Relaxed structures: BeCd4S5

In BeCd4S5 at 2 GPa, every S atom was replaced by Se or Te. Each began in the structure of BeCd4S5, and the atoms and the lattice relaxed at 2 GPa within its symmetry.

BeCd4S5 (I-4), at 2 GPa, relaxed in WC (GPAW):
{"group": "I-4", "cell": {"a": 8.761, "c": 5.591}, "sites": [["Be", "2a", 0, 0, 0], ["Cd", "8g", 0.1042, 0.2898, 0.5], ["S", "2d", 0, 0.5, 0.75], ["S", "8g", 0.0838, 0.8212, 0.2136]]}

BeCd4S5 (I-4), at 2 GPa, relaxed in r2SCAN+D3(BJ) (our DFT code):
{"group": "I-4", "cell": {"a": 8.788, "c": 5.618}, "sites": [["Be", "2a", 0, 0, 0], ["Cd", "8g", 0.1046, 0.2895, 0.4998], ["S", "2d", 0, 0.5, 0.75], ["S", "8g", 0.0833, 0.8218, 0.2129]]}

BeCd4Se5 (I-4), at 2 GPa, relaxed in r2SCAN (our DFT code):
{"group": "I-4", "cell": {"a": 9.234, "c": 5.894}, "sites": [["Be", "2a", 0, 0, 0], ["Cd", "8g", 0.1036, 0.2901, 0.5003], ["Se", "2d", 0, 0.5, 0.75], ["Se", "8g", 0.0848, 0.82, 0.2151]]}

BeCd4Se5 (I-4), at 2 GPa, relaxed in PBEsol (our DFT code):
{"group": "I-4", "cell": {"a": 9.16, "c": 5.843}, "sites": [["Be", "2a", 0, 0, 0], ["Cd", "8g", 0.1034, 0.2898, 0.5005], ["Se", "2d", 0, 0.5, 0.75], ["Se", "8g", 0.0848, 0.8198, 0.2147]]}

BeCd4Te5 (I-4), at 2 GPa, relaxed in r2SCAN (our DFT code):
{"group": "I-4", "cell": {"a": 9.9, "c": 6.307}, "sites": [["Be", "2a", 0, 0, 0], ["Cd", "8g", 0.1024, 0.2911, 0.5001], ["Te", "2d", 0, 0.5, 0.75], ["Te", "8g", 0.0874, 0.8173, 0.2191]]}

BeCd4Te5 (I-4), at 2 GPa, relaxed in PBEsol (our DFT code):
{"group": "I-4", "cell": {"a": 9.8, "c": 6.242}, "sites": [["Be", "2a", 0, 0, 0], ["Cd", "8g", 0.1022, 0.2909, 0.5003], ["Te", "2d", 0, 0.5, 0.75], ["Te", "8g", 0.0873, 0.8172, 0.2186]]}

BeCd4Te5 (I-4), at 2 GPa, relaxed in WC (GPAW):
{"group": "I-4", "cell": {"a": 9.787, "c": 6.232}, "sites": [["Be", "2a", 0, 0, 0], ["Cd", "8g", 0.1021, 0.2911, 0.5003], ["Te", "2d", 0, 0.5, 0.75], ["Te", "8g", 0.0877, 0.8168, 0.2193]]}

BeCd4Te5 (I-4), at 2 GPa, relaxed in r2SCAN+D3(BJ) (our DFT code):
{"group": "I-4", "cell": {"a": 9.842, "c": 6.274}, "sites": [["Be", "2a", 0, 0, 0], ["Cd", "8g", 0.1023, 0.2909, 0.5001], ["Te", "2d", 0, 0.5, 0.75], ["Te", "8g", 0.0873, 0.8173, 0.2187]]}
